Relaxed point defects in Cu2SiTe2Se (Cmc21)

Each is one defect in a periodic cell, named by the atoms that it adds and removes. Nearby atoms may have rearranged, and its site needn't be the most stable one. Unless it was free, the lattice is the bulk crystal's, which may come from another functional.

Te in place of one Cu atom (Cu15Se8Si8Te17, charge +1), loosely relaxed in r2SCAN:
48
Lattice="0 -7.0228 6.6955 0 -7.0228 -6.6955 12.3274 0 0" pbc="T T T"
Se 12.299 -9.354 -4.286
Se 6.175 -5.907 -4.266
Te 8.177 -9.312 -4.197
Te 10.267 -5.79 -4.215
Te 4.099 -9.307 -4.119
Te 2.086 -5.609 -3.59
Cu 1.9 -8.201 -3.393
Cu 10.366 -8.213 -3.407
Si 6.162 -8.101 -3.38
Cu 8.079 -4.736 -3.364
Si 12.163 -4.481 -3.312
Cu 4.487 -4.584 -3.205
Te 2.074 -1.869 -1.123
Se 12.302 -11.551 -1.022
Te 4.275 -11.651 -0.885
Se 6.16 -8.158 -0.916
Te 10.205 -8.18 -0.876
Se 6.167 -1.076 -0.918
Te 8.267 -11.715 -0.825
Te 1.956 -8.237 -0.825
Te 8.169 -4.687 -0.833
Se 12.163 -4.693 -0.825
Te 10.304 -1.169 -0.824
Te 4.187 -4.778 -0.686
Si 12.202 -9.423 -0.122
Si 6.277 -12.947 -0.029
Cu 10.478 -12.767 -0.047
Cu 8.079 -9.294 -0.006
Cu 4.179 -9.228 -0.036
Si 6.22 -5.981 -0.003
Cu 1.868 -5.794 -0.029
Cu 10.274 -5.813 0.023
Si 12.245 -2.498 -0.037
Cu 8.089 -2.235 -0.037
Cu 4.384 -2.329 0.066
Te 2.487 -13.421 0.485
Se 12.262 -9.394 2.344
Te 4.153 -9.272 2.503
Te 8.198 -9.309 2.524
Se 6.169 -5.881 2.46
Te 10.244 -5.801 2.538
Te 1.957 -5.749 2.521
Cu 1.878 -8.207 3.152
Cu 10.389 -8.24 3.334
Si 6.189 -8.064 3.302
Cu 4.178 -4.738 3.276
Cu 8.084 -4.715 3.343
Si 12.235 -4.518 3.299

Cu in place of one Se atom (Cu17Se7Si8Te16, charge +1), relaxed in r2SCAN:
48
Lattice="0 -7.0228 6.6955 0 -7.0228 -6.6955 12.3274 0 0" pbc="T T T"
Se 0.007 -9.324 -4.163
Te 4.142 -9.343 -4.197
Te 8.197 -9.32 -4.195
Se 6.143 -5.907 -4.245
Te 2.055 -5.828 -4.247
Te 10.267 -5.841 -4.202
Cu 2.007 -8.22 -3.396
Cu 10.364 -8.23 -3.353
Si 6.166 -8.111 -3.388
Cu 4.206 -4.719 -3.414
Cu 8.093 -4.738 -3.412
Si 0.013 -4.751 -3.193
Se 12.311 -11.619 -0.898
Se 6.161 -8.102 -0.911
Cu 0.025 -4.68 -0.881
Te 4.141 -4.655 -0.865
Te 8.211 -4.663 -0.865
Se 6.157 -1.06 -0.919
Te 4.12 -11.713 -0.829
Te 8.201 -11.719 -0.816
Te 2.011 -8.195 -0.846
Te 10.314 -8.208 -0.814
Te 1.973 -1.258 -0.798
Te 10.354 -1.266 -0.768
Cu 1.924 -12.841 -0.088
Cu 4.221 -2.217 -0.055
Cu 8.092 -2.216 -0.05
Si 6.162 -12.922 -0.029
Cu 10.392 -12.836 -0.04
Cu 4.224 -9.267 -0.023
Cu 8.096 -9.26 -0.029
Si 6.169 -5.899 -0.049
Si 0.007 -9.432 0.059
Cu 10.258 -5.856 0.079
Cu 2.096 -5.847 0.07
Si 0.005 -2.62 0.096
Se 6.167 -5.904 2.437
Se 0.004 -9.543 2.477
Te 4.106 -9.286 2.524
Te 8.226 -9.297 2.518
Te 2.012 -5.804 2.577
Te 10.316 -5.827 2.591
Si 6.171 -8.109 3.29
Cu 4.248 -4.751 3.335
Cu 8.09 -4.736 3.339
Cu 1.863 -8.275 3.354
Cu 10.459 -8.293 3.389
Si 12.324 -4.516 3.358

Cu in place of one Se atom (Cu17Se7Si8Te16, charge -1), relaxed in r2SCAN:
48
Lattice="0 -7.0228 6.6955 0 -7.0228 -6.6955 12.3274 0 0" pbc="T T T"
Se 6.143 -5.914 -4.292
Te 10.267 -5.897 -4.339
Te 4.132 -9.297 -4.194
Te 8.203 -9.332 -4.239
Te 1.981 -5.764 -4.153
Se 0.046 -9.305 -4.028
Cu 8.134 -4.783 -3.471
Si 6.18 -8.118 -3.426
Cu 2.017 -8.165 -3.266
Cu 10.342 -8.239 -3.349
Cu 4.214 -4.742 -3.342
Si 12.188 -4.61 -3.31
Cu 11.53 -4.031 -1.247
Se 6.204 -8.151 -0.955
Te 8.238 -11.803 -0.87
Se 0.045 -11.668 -0.87
Te 4.132 -11.739 -0.87
Te 8.298 -4.719 -0.904
Se 6.207 -1.121 -0.936
Te 10.337 -8.226 -0.825
Te 4.16 -4.805 -0.794
Te 10.498 -1.422 -0.83
Te 2.049 -1.305 -0.795
Te 2.021 -8.091 -0.738
Si 6.172 -12.969 -0.077
Cu 10.443 -12.94 -0.149
Cu 8.134 -9.343 -0.068
Si 6.234 -5.932 -0.116
Cu 4.281 -2.333 -0.066
Cu 8.179 -2.244 -0.086
Cu 1.984 -12.878 0.001
Si 0.073 -9.431 -0.045
Cu 4.215 -9.271 -0.041
Cu 10.377 -5.857 0.061
Si 0.2 -2.693 0.274
Cu 0.294 -4.996 0.723
Se 0.002 -9.468 2.332
Se 6.189 -5.924 2.383
Te 4.137 -9.318 2.525
Te 8.234 -9.315 2.492
Te 2.021 -5.799 2.48
Te 10.361 -5.773 2.594
Cu 1.886 -8.273 3.336
Cu 10.46 -8.251 3.304
Si 6.186 -8.111 3.271
Cu 4.263 -4.718 3.267
Cu 8.076 -4.73 3.293
Si 0.081 -4.526 3.396

Cu in place of one Se atom (Cu17Se7Si8Te16, charge -3), loosely relaxed in r2SCAN:
48
Lattice="0 -7.0228 6.6955 0 -7.0228 -6.6955 12.3274 0 0" pbc="T T T"
Te 10.291 -5.89 -4.334
Te 4.121 -9.316 -4.157
Te 8.159 -9.345 -4.2
Se 6.143 -5.903 -4.175
Te 1.947 -5.787 -4.219
Se 0.024 -9.404 -4.141
Cu 10.344 -8.255 -3.371
Cu 1.951 -8.194 -3.311
Si 6.155 -8.115 -3.311
Cu 4.136 -4.757 -3.308
Cu 8.173 -4.787 -3.349
Si 12.21 -4.59 -3.267
Cu 11.356 -4.073 -1.236
Se 0.046 -11.636 -0.896
Se 6.128 -8.063 -0.897
Te 8.204 -11.778 -0.827
Te 4.139 -11.704 -0.834
Te 10.274 -8.234 -0.826
Te 1.901 -7.962 -0.775
Te 8.677 -4.754 -0.841
Te 3.751 -4.738 -0.784
Te 10.573 -1.442 -0.794
Te 2.064 -1.218 -0.836
Se 6.221 -1.138 -0.846
Si 6.135 -5.644 -0.193
Cu 10.446 -12.914 -0.143
Si -0.001 -9.411 -0.058
Cu 8.233 -2.316 -0.08
Si 6.16 -12.97 -0.007
Cu 1.97 -12.829 -0.041
Cu 8.057 -9.277 -0.014
Cu 4.124 -9.166 -0.046
Cu 1.079 -5.172 0.001
Cu 4.248 -2.298 -0.047
Si 0.38 -2.91 0.135
Cu 10.803 -5.945 0.176
Se 12.306 -9.469 2.322
Se 6.142 -5.954 2.375
Te 4.121 -9.333 2.522
Te 8.183 -9.324 2.535
Te 1.982 -5.789 2.491
Te 10.298 -5.817 2.654
Cu 1.883 -8.261 3.303
Si 6.146 -8.074 3.31
Cu 4.241 -4.763 3.306
Cu 8.02 -4.755 3.323
Cu 10.42 -8.303 3.366
Si 0.011 -4.561 3.383

Cu in place of one Te atom (Cu17Se8Si8Te15, charge +1), relaxed in r2SCAN:
48
Lattice="0 -7.0228 6.6955 0 -7.0228 -6.6955 12.3274 0 0" pbc="T T T"
Se 6.246 -5.927 -4.277
Se 12.311 -9.391 -4.219
Te 4.122 -9.254 -4.202
Te 8.209 -9.349 -4.163
Te 10.435 -5.809 -4.115
Si 6.199 -8.112 -3.39
Cu 8.18 -4.751 -3.355
Cu 1.945 -8.401 -3.259
Cu 10.377 -8.237 -3.336
Si 0.308 -4.814 -3.322
Cu 4.493 -4.662 -3.282
Cu 2.186 -5.875 -2.506
Se 12.263 -11.599 -0.906
Se 6.161 -8.135 -0.916
Se 6.145 -1.09 -0.923
Te 4.117 -11.688 -0.769
Te 8.189 -11.734 -0.808
Te 2.028 -8.156 -0.778
Te 10.268 -8.222 -0.788
Te 4.032 -4.713 -0.824
Te 8.137 -4.705 -0.81
Se 12.153 -4.57 -0.828
Te 1.999 -1.247 -0.791
Te 10.262 -1.177 -0.789
Cu 1.914 -12.824 -0.52
Si 6.159 -12.947 -0.049
Cu 10.382 -12.803 0.04
Si 12.285 -9.426 0.02
Cu 8.078 -9.297 0.005
Cu 4.244 -9.244 0.005
Si 6.122 -5.96 -0.045
Cu 1.752 -5.694 0.04
Si 12.261 -2.406 0.012
Cu 8.066 -2.254 -0.007
Cu 4.23 -2.233 -0.04
Cu 10.288 -5.819 0.068
Se 6.122 -5.905 2.43
Se 0.074 -9.557 2.461
Te 4.097 -9.317 2.535
Te 8.221 -9.32 2.542
Te 10.289 -5.886 2.599
Te 2.019 -5.797 2.567
Cu 1.883 -8.25 3.349
Si 6.168 -8.113 3.296
Cu 8.079 -4.772 3.339
Si 12.287 -4.584 3.314
Cu 10.487 -8.364 3.366
Cu 4.214 -4.679 3.354

Cu in place of one Te atom (Cu17Se8Si8Te15, charge -1), relaxed in r2SCAN:
48
Lattice="0 -7.0228 6.6955 0 -7.0228 -6.6955 12.3274 0 0" pbc="T T T"
Te 4.111 -9.298 -4.251
Se 6.23 -5.965 -4.328
Te 8.182 -9.353 -4.179
Se 12.291 -9.402 -4.155
Te 10.315 -5.819 -4.166
Cu 2.173 -5.879 -4.048
Si 0.239 -4.845 -3.464
Cu 1.952 -8.336 -3.353
Si 6.161 -8.115 -3.394
Cu 4.373 -4.784 -3.447
Cu 10.354 -8.222 -3.316
Cu 8.096 -4.75 -3.348
Se 6.152 -1.073 -0.961
Te 8.225 -11.713 -0.875
Se 6.158 -8.129 -0.86
Te 4.071 -4.731 -0.919
Se 12.281 -4.519 -0.92
Te 4.11 -11.719 -0.807
Te 10.295 -8.216 -0.767
Te 2.014 -8.128 -0.838
Te 8.184 -4.718 -0.799
Te 10.278 -1.172 -0.821
Te 1.999 -1.149 -0.766
Se 0.1 -11.648 -0.691
Si 6.183 -12.919 -0.121
Cu 4.22 -2.283 -0.118
Cu 10.395 -12.797 0.002
Cu 4.202 -9.254 -0.041
Cu 8.094 -9.297 0.003
Si 6.126 -5.933 -0.045
Cu 10.431 -5.758 0.001
Cu 1.838 -5.676 0.002
Si 12.29 -2.418 0.008
Cu 8.086 -2.246 -0.029
Si 0.016 -9.425 0.051
Cu 2.035 -12.824 0.215
Se 0.019 -9.521 2.444
Se 6.087 -5.917 2.423
Te 4.026 -9.376 2.5
Te 8.195 -9.332 2.534
Te 1.988 -5.803 2.539
Te 10.337 -5.819 2.546
Cu 10.437 -8.277 3.34
Si 6.112 -8.155 3.256
Cu 8.085 -4.799 3.273
Cu 4.169 -4.715 3.328
Cu 1.866 -8.237 3.373
Si 12.325 -4.551 3.433

Cu in place of one Te atom (Cu17Se8Si8Te15, charge -3), loosely relaxed in r2SCAN:
48
Lattice="0 -7.0228 6.6955 0 -7.0228 -6.6955 12.3274 0 0" pbc="T T T"
Cu 2.491 -6.153 -5.38
Se 0.055 -9.333 -4.359
Se 6.208 -5.974 -4.335
Te 4.204 -9.456 -4.236
Te 8.227 -9.361 -4.204
Si 0.199 -4.711 -4.155
Te 10.195 -5.811 -4.061
Cu 2.12 -8.079 -3.717
Cu 4.049 -5.034 -3.724
Cu 10.43 -8.279 -3.407
Si 6.185 -8.14 -3.44
Cu 7.997 -4.7 -3.35
Cu 1.852 -5.772 -2.979
Te 1.987 -8.174 -1.054
Te 4.082 -4.715 -1.077
Te 8.22 -11.743 -0.957
Se 12.274 -4.454 -1.02
Se 6.138 -1.107 -0.971
Te 10.329 -8.295 -0.854
Se 6.144 -8.153 -0.899
Te 8.191 -4.761 -0.827
Te 10.283 -1.159 -0.846
Te 4.024 -11.842 -0.711
Te 1.998 -1.006 -0.692
Cu 1.837 -5.712 -0.241
Si 6.189 -12.948 -0.134
Cu 4.142 -9.282 -0.116
Cu 8.107 -9.337 -0.057
Si 6.095 -5.925 -0.109
Cu 10.501 -5.811 -0.091
Cu 4.156 -2.298 -0.122
Cu 8.086 -2.272 -0.068
Si 12.325 -2.408 -0.034
Cu 10.295 -12.835 0.092
Se 0.229 -11.693 0.065
Si 0.047 -9.384 0.135
Se 6.062 -5.974 2.388
Te 1.955 -5.717 2.365
Te 10.387 -5.719 2.442
Te 3.993 -9.415 2.458
Se 0.032 -9.252 2.503
Te 8.212 -9.322 2.481
Si 6.093 -8.204 3.195
Cu 8.097 -4.845 3.17
Cu 10.392 -8.121 3.323
Cu 1.971 -8.049 3.404
Cu 4.125 -4.845 3.396
Si 0.037 -4.411 3.565

Cu in place of one Te atom (Cu17Se8Si8Te15, charge -2, atomic moments summing to 0.6 μB), loosely relaxed in r2SCAN:
48
Lattice="0 -7.0228 6.6955 0 -7.0228 -6.6955 12.3274 0 0" pbc="T T T"
Cu 2.413 -6.085 -5.301
Se 0.039 -9.355 -4.369
Se 6.183 -5.961 -4.319
Si 0.263 -4.77 -4.309
Te 4.175 -9.418 -4.214
Te 8.215 -9.386 -4.211
Te 10.26 -5.831 -4.081
Cu 4.066 -4.932 -3.657
Cu 2.033 -8.099 -3.647
Cu 10.418 -8.301 -3.418
Si 6.192 -8.158 -3.442
Cu 8.036 -4.698 -3.382
Cu 1.841 -5.722 -2.883
Se 12.291 -4.466 -1.088
Te 2.002 -8.155 -1.024
Te 4.071 -4.71 -1.043
Te 8.208 -11.749 -0.925
Te 10.325 -8.278 -0.86
Se 6.143 -8.152 -0.936
Te 10.304 -1.177 -0.868
Se 6.143 -1.111 -0.946
Te 8.178 -4.746 -0.848
Te 4.011 -11.855 -0.652
Te 2.014 -0.982 -0.669
Cu 1.821 -5.701 -0.194
Si 6.189 -12.956 -0.094
Se 0.208 -11.698 -0.1
Cu 4.16 -9.292 -0.111
Cu 8.099 -9.32 -0.061
Si 6.102 -5.929 -0.118
Cu 10.493 -5.79 -0.108
Si 0.023 -2.421 -0.063
Cu 4.161 -2.294 -0.107
Cu 8.105 -2.265 -0.074
Cu 10.305 -12.846 0.066
Si 0.042 -9.388 0.081
Se 6.058 -5.959 2.403
Te 10.365 -5.764 2.432
Te 1.94 -5.721 2.397
Te 4.031 -9.363 2.469
Se 0.082 -9.34 2.469
Te 8.212 -9.311 2.476
Si 6.122 -8.169 3.233
Cu 8.089 -4.87 3.21
Cu 10.434 -8.182 3.289
Cu 1.971 -8.06 3.403
Cu 4.096 -4.833 3.411
Si 12.321 -4.425 3.537

Cu in place of one Si atom (Cu17Se8Si7Te16, charge -3), relaxed in r2SCAN:
48
Lattice="0 -7.0228 6.6955 0 -7.0228 -6.6955 12.3274 0 0" pbc="T T T"
Se 6.14 -5.939 -4.291
Te 4.141 -9.354 -4.178
Te 8.196 -9.351 -4.195
Se 12.319 -9.394 -4.21
Te 2.003 -5.807 -4.146
Te 10.312 -5.781 -4.132
Cu 1.956 -8.221 -3.396
Cu 10.369 -8.192 -3.396
Si 6.168 -8.125 -3.429
Cu 4.177 -4.807 -3.404
Cu 8.101 -4.835 -3.412
Cu 0.009 -4.534 -3.257
Se 6.159 -8.129 -0.9
Te 8.195 -4.764 -0.857
Se 12.326 -4.616 -0.85
Se 6.164 -1.116 -0.913
Te 4.124 -11.751 -0.808
Te 8.208 -11.747 -0.815
Se 12.322 -11.615 -0.846
Te 2.019 -8.226 -0.843
Te 10.301 -8.222 -0.832
Te 4.119 -4.747 -0.841
Te 2.006 -1.227 -0.842
Te 10.319 -1.23 -0.832
Si 6.167 -12.957 -0.051
Cu 8.117 -2.312 -0.054
Cu 1.932 -12.838 0.037
Cu 4.22 -9.288 0.003
Cu 8.101 -9.283 0.001
Si 6.156 -5.932 -0.039
Cu 1.909 -5.79 0.028
Cu 10.414 -5.784 0.021
Si 0.002 -2.51 0
Cu 4.217 -2.296 -0.034
Cu 10.382 -12.858 0.056
Si 12.324 -9.392 0.099
Se 12.315 -9.379 2.413
Se 6.169 -5.921 2.449
Te 8.202 -9.353 2.548
Te 4.11 -9.35 2.558
Te 2.033 -5.762 2.567
Te 10.296 -5.766 2.565
Cu 1.902 -8.229 3.29
Cu 10.406 -8.226 3.298
Si 6.16 -8.129 3.29
Cu 4.27 -4.744 3.353
Cu 8.072 -4.743 3.353
Si 12.326 -4.539 3.394

Cu in place of one Si atom (Cu17Se8Si7Te16, charge -1, atomic moments summing to 1.5 μB), relaxed in r2SCAN:
48
Lattice="0 -7.0228 6.6955 0 -7.0228 -6.6955 12.3274 0 0" pbc="T T T"
Se 6.157 -5.924 -4.269
Se 12.322 -9.402 -4.208
Te 4.13 -9.341 -4.186
Te 8.189 -9.343 -4.18
Te 1.975 -5.825 -4.178
Te 10.346 -5.837 -4.16
Cu 1.95 -8.235 -3.386
Cu 10.368 -8.243 -3.362
Si 6.161 -8.118 -3.398
Cu 4.179 -4.807 -3.407
Cu 8.142 -4.814 -3.41
Cu 0 -4.528 -3.251
Se 6.155 -8.131 -0.908
Se 6.158 -1.113 -0.909
Te 4.121 -11.739 -0.813
Te 8.208 -11.742 -0.809
Se -0.001 -11.612 -0.85
Te 2.025 -8.216 -0.836
Te 10.289 -8.216 -0.809
Te 4.113 -4.74 -0.841
Te 8.201 -4.739 -0.847
Se 12.308 -4.598 -0.838
Te 2.019 -1.213 -0.843
Te 10.311 -1.222 -0.816
Si 6.164 -12.954 -0.052
Si 6.159 -5.927 -0.053
Cu 1.932 -12.827 0.021
Cu 10.399 -12.838 0.033
Cu 4.22 -9.29 -0.005
Cu 8.092 -9.287 0.001
Cu 1.898 -5.782 0.004
Cu 10.407 -5.786 0.03
Si 0.006 -2.476 0.004
Cu 4.216 -2.296 -0.041
Cu 8.107 -2.291 -0.035
Si 12.325 -9.394 0.07
Se 0.001 -9.403 2.411
Se 6.159 -5.931 2.442
Te 4.106 -9.341 2.542
Te 8.215 -9.339 2.546
Te 2.031 -5.778 2.545
Te 10.292 -5.796 2.572
Cu 1.894 -8.228 3.297
Cu 10.435 -8.248 3.325
Si 6.161 -8.136 3.303
Cu 8.074 -4.753 3.349
Cu 4.254 -4.744 3.342
Si 12.326 -4.569 3.382

Cu in place of one Si atom (Cu17Se8Si7Te16, charge -2, atomic moments summing to 0.8 μB), relaxed in r2SCAN:
48
Lattice="0 -7.0228 6.6955 0 -7.0228 -6.6955 12.3274 0 0" pbc="T T T"
Se 6.146 -5.918 -4.279
Te 8.172 -9.367 -4.183
Se 12.305 -9.401 -4.211
Te 4.129 -9.346 -4.177
Te 1.952 -5.833 -4.167
Te 10.354 -5.828 -4.144
Cu 1.937 -8.239 -3.387
Cu 10.344 -8.23 -3.385
Si 6.159 -8.117 -3.417
Cu 4.154 -4.812 -3.411
Cu 8.128 -4.823 -3.408
Cu 12.312 -4.5 -3.246
Se -0.001 -11.614 -0.86
Se 6.16 -8.139 -0.914
Te 8.199 -4.753 -0.851
Se 6.165 -1.118 -0.913
Te 4.124 -11.743 -0.801
Te 8.209 -11.748 -0.804
Te 2.019 -8.224 -0.836
Te 10.3 -8.224 -0.822
Te 4.122 -4.739 -0.838
Se 12.316 -4.604 -0.833
Te 2.011 -1.22 -0.843
Te 10.321 -1.226 -0.821
Si 6.163 -12.961 -0.051
Si 6.16 -5.937 -0.054
Cu 1.927 -12.831 0.026
Cu 10.394 -12.843 0.044
Cu 4.221 -9.286 -0.002
Cu 8.099 -9.284 -0.001
Cu 1.91 -5.785 0.016
Cu 10.41 -5.789 0.031
Si 0.007 -2.49 0.005
Cu 4.216 -2.291 -0.035
Cu 8.116 -2.302 -0.046
Si 0.001 -9.399 0.083
Se 0.025 -9.361 2.404
Se 6.163 -5.925 2.436
Te 4.123 -9.342 2.549
Te 8.21 -9.342 2.545
Te 2.037 -5.752 2.557
Te 10.298 -5.787 2.573
Cu 1.926 -8.208 3.291
Cu 10.43 -8.245 3.317
Si 6.165 -8.127 3.295
Cu 8.073 -4.761 3.356
Cu 4.267 -4.744 3.355
Si 12.325 -4.553 3.379

Si in place of one Se atom (Cu16Se7Si9Te16, charge -2), relaxed in r2SCAN:
48
Lattice="0 -7.0228 6.6955 0 -7.0228 -6.6955 12.3274 0 0" pbc="T T T"
Se 12.326 -9.414 -4.279
Te 4.137 -9.309 -4.16
Te 8.193 -9.305 -4.176
Se 6.16 -5.903 -4.237
Te 1.986 -5.779 -4.19
Te 10.335 -5.791 -4.173
Cu 1.924 -8.223 -3.377
Cu 10.407 -8.233 -3.356
Si 6.166 -8.092 -3.367
Cu 4.193 -4.77 -3.344
Cu 8.126 -4.773 -3.345
Si 12.322 -4.569 -3.155
Se 12.325 -11.623 -0.923
Se 6.161 -8.108 -0.876
Se 6.168 -1.127 -0.91
Te 4.146 -11.739 -0.808
Te 8.188 -11.737 -0.823
Te 2.033 -8.246 -0.823
Te 10.295 -8.245 -0.801
Te 8.279 -4.758 -0.8
Si 0.002 -4.734 -0.816
Te 4.055 -4.74 -0.788
Te 2.017 -1.181 -0.802
Te 10.325 -1.18 -0.798
Si 6.164 -5.875 -0.074
Si 0.009 -2.565 -0.107
Si 6.169 -12.973 -0.042
Cu 1.92 -12.788 -0.023
Cu 10.406 -12.796 -0.011
Si 0.002 -9.454 0.001
Cu 4.235 -9.292 0
Cu 8.088 -9.292 -0.001
Cu 1.847 -5.781 -0.016
Cu 10.491 -5.784 -0.013
Cu 4.213 -2.279 -0.023
Cu 8.133 -2.287 -0.039
Se 12.326 -9.438 2.442
Se 6.163 -5.908 2.418
Te 4.13 -9.328 2.546
Te 8.199 -9.329 2.536
Te 2.036 -5.812 2.539
Te 10.294 -5.814 2.546
Si 6.166 -8.103 3.295
Cu 4.24 -4.733 3.339
Cu 8.093 -4.731 3.328
Si 0.001 -4.561 3.291
Cu 1.918 -8.261 3.354
Cu 10.411 -8.259 3.355

Si in place of one Se atom (Cu16Se7Si9Te16, charge -1, atomic moments summing to 0.6 μB), loosely relaxed in r2SCAN:
48
Lattice="0 -7.0228 6.6955 0 -7.0228 -6.6955 12.3274 0 0" pbc="T T T"
Se 12.323 -9.399 -4.266
Te 4.129 -9.304 -4.173
Te 8.198 -9.307 -4.173
Se 6.165 -5.898 -4.248
Te 2.003 -5.772 -4.179
Te 10.33 -5.785 -4.151
Cu 1.927 -8.22 -3.389
Cu 10.399 -8.23 -3.357
Si 6.165 -8.097 -3.391
Cu 4.212 -4.761 -3.351
Cu 8.119 -4.764 -3.348
Si 0.007 -4.555 -3.183
Se 12.325 -11.629 -0.912
Se 6.162 -8.118 -0.911
Se 6.164 -1.121 -0.918
Te 4.142 -11.741 -0.829
Te 8.193 -11.747 -0.813
Te 2.033 -8.275 -0.841
Te 10.295 -8.264 -0.81
Si 0.003 -4.726 -0.814
Te 4.083 -4.73 -0.806
Te 8.253 -4.737 -0.802
Te 2.02 -1.187 -0.807
Te 10.315 -1.194 -0.787
Si 6.168 -5.911 -0.06
Si 0.008 -2.537 -0.077
Si 6.165 -12.972 -0.039
Cu 1.926 -12.789 -0.015
Cu 10.406 -12.801 0.004
Si 0.001 -9.461 0.009
Cu 4.247 -9.303 -0.002
Cu 8.081 -9.299 -0.004
Cu 1.861 -5.845 -0.019
Cu 10.485 -5.828 0.006
Cu 4.218 -2.272 -0.028
Cu 8.112 -2.268 -0.025
Se 12.325 -9.422 2.448
Se 6.163 -5.905 2.424
Te 4.128 -9.323 2.54
Te 8.2 -9.323 2.535
Te 2.026 -5.801 2.538
Te 10.299 -5.803 2.563
Cu 1.921 -8.251 3.348
Si 6.164 -8.103 3.295
Cu 4.239 -4.724 3.32
Cu 8.089 -4.732 3.338
Si 0.001 -4.543 3.312
Cu 10.404 -8.248 3.362

Si in place of one Te atom (Cu16Se8Si9Te15, charge -2), loosely relaxed in r2SCAN:
48
Lattice="0 -7.0228 6.6955 0 -7.0228 -6.6955 12.3274 0 0" pbc="T T T"
Se 0.047 -9.408 -4.213
Te 8.209 -9.312 -4.16
Se 6.18 -5.918 -4.243
Si 2.195 -5.847 -4.178
Te 10.352 -5.799 -4.152
Te 4.102 -9.305 -4.128
Si 0.303 -4.785 -3.66
Cu 10.434 -8.247 -3.351
Si 6.156 -8.115 -3.387
Cu 1.908 -7.989 -3.403
Cu 4.113 -4.863 -3.419
Cu 8.125 -4.739 -3.377
Se 0.013 -4.591 -0.973
Se 6.157 -8.119 -0.897
Se 6.153 -1.123 -0.89
Te 4.089 -11.783 -0.769
Te 8.184 -11.753 -0.818
Se 0.03 -11.641 -0.828
Te 2.025 -8.215 -0.837
Te 10.298 -8.23 -0.799
Te 4.111 -4.733 -0.846
Te 8.214 -4.73 -0.83
Te 2.003 -1.192 -0.795
Te 10.301 -1.207 -0.823
Si 6.146 -12.973 -0.029
Cu 10.396 -12.814 0.005
Si 0.016 -9.431 0.023
Cu 4.225 -9.309 0.009
Cu 8.088 -9.297 0
Si 6.154 -5.9 -0.031
Cu 1.889 -5.766 -0.001
Cu 10.46 -5.765 -0.013
Si 12.321 -2.489 -0.035
Cu 4.202 -2.287 0.007
Cu 8.105 -2.274 -0.011
Cu 1.872 -12.818 0.233
Se 12.299 -9.453 2.408
Se 6.153 -5.875 2.423
Te 8.162 -9.298 2.544
Te 2.012 -5.799 2.55
Te 10.297 -5.792 2.539
Te 4.081 -9.404 2.569
Cu 1.895 -8.266 3.34
Cu 10.393 -8.246 3.325
Si 6.089 -8.1 3.3
Cu 8.088 -4.739 3.332
Cu 4.222 -4.729 3.37
Si 12.314 -4.546 3.366

Si in place of one Te atom (Cu16Se8Si9Te15, charge -1, atomic moments summing to 0.6 μB), relaxed in r2SCAN:
48
Lattice="0 -7.0228 6.6955 0 -7.0228 -6.6955 12.3274 0 0" pbc="T T T"
Se 6.186 -5.921 -4.256
Se 0.046 -9.382 -4.221
Te 4.144 -9.319 -4.164
Te 8.208 -9.347 -4.161
Si 2.176 -5.819 -4.174
Te 10.34 -5.816 -4.161
Si 0.243 -4.761 -3.63
Cu 10.414 -8.258 -3.351
Si 6.185 -8.112 -3.391
Cu 1.998 -8.046 -3.422
Cu 4.13 -4.858 -3.406
Cu 8.126 -4.751 -3.355
Se 12.325 -4.574 -0.95
Se 0.022 -11.63 -0.85
Te 2.022 -8.192 -0.851
Se 6.156 -8.13 -0.897
Se 6.147 -1.111 -0.902
Te 4.077 -11.767 -0.763
Te 8.183 -11.742 -0.827
Te 10.299 -8.216 -0.799
Te 4.099 -4.734 -0.836
Te 8.198 -4.727 -0.808
Te 1.999 -1.16 -0.784
Te 10.294 -1.199 -0.811
Si 6.149 -12.955 -0.044
Cu 10.392 -12.806 -0.002
Si 0.009 -9.425 -0.004
Cu 4.216 -9.297 -0.004
Cu 8.094 -9.294 -0.005
Si 6.144 -5.925 -0.038
Cu 1.869 -5.756 0.006
Cu 10.448 -5.761 -0.004
Si 12.315 -2.464 -0.029
Cu 4.198 -2.284 -0.024
Cu 8.092 -2.268 -0.009
Cu 1.863 -12.803 0.264
Se 0.004 -9.465 2.411
Te 8.185 -9.322 2.537
Se 6.12 -5.926 2.458
Te 2.011 -5.801 2.55
Te 10.32 -5.803 2.546
Te 4.078 -9.379 2.552
Cu 10.417 -8.263 3.342
Si 6.127 -8.137 3.307
Cu 8.082 -4.785 3.323
Cu 1.899 -8.25 3.354
Cu 4.207 -4.734 3.372
Si 12.325 -4.54 3.359

Si in place of one Cu atom (Cu15Se8Si9Te16, charge +3), loosely relaxed in r2SCAN:
48
Lattice="0 -7.0228 6.6955 0 -7.0228 -6.6955 12.3274 0 0" pbc="T T T"
Se 12.302 -9.419 -4.261
Se 6.172 -5.932 -4.218
Te 4.143 -9.343 -4.142
Te 8.202 -9.33 -4.133
Te 2.032 -5.819 -4.122
Te 10.264 -5.822 -4.142
Cu 1.927 -8.316 -3.403
Cu 4.274 -4.735 -3.365
Si 12.221 -4.522 -3.393
Cu 10.394 -8.25 -3.337
Si 6.172 -8.124 -3.342
Cu 8.079 -4.741 -3.339
Se 0.004 -11.639 -0.874
Te 2.03 -8.226 -0.862
Se 6.141 -8.138 -0.878
Se 0.016 -4.566 -0.926
Se 6.184 -1.135 -0.912
Te 4.175 -11.729 -0.824
Te 8.164 -11.729 -0.809
Te 10.283 -8.238 -0.794
Te 4.13 -4.714 -0.83
Te 8.21 -4.734 -0.805
Te 2.088 -1.232 -0.845
Te 10.255 -1.19 -0.813
Cu 1.928 -5.782 -0.096
Si 6.231 -13.056 0.044
Si 1.974 -12.842 0.001
Cu 10.407 -12.811 0.016
Si 0.002 -9.371 0.023
Cu 4.191 -9.265 0.015
Cu 8.081 -9.288 0.005
Si 6.17 -5.938 -0.018
Cu 10.428 -5.776 -0.001
Si 12.248 -2.395 0.008
Cu 4.302 -2.3 0.02
Cu 8.083 -2.299 0.032
Te 2.058 -5.789 2.449
Se 0.016 -9.362 2.469
Te 8.202 -9.333 2.539
Se 6.161 -5.915 2.451
Te 4.117 -9.322 2.553
Te 10.274 -5.824 2.551
Si 0.007 -4.631 3.204
Cu 1.961 -8.172 3.31
Si 6.176 -8.111 3.296
Cu 4.219 -4.765 3.326
Cu 10.392 -8.255 3.351
Cu 8.082 -4.751 3.352
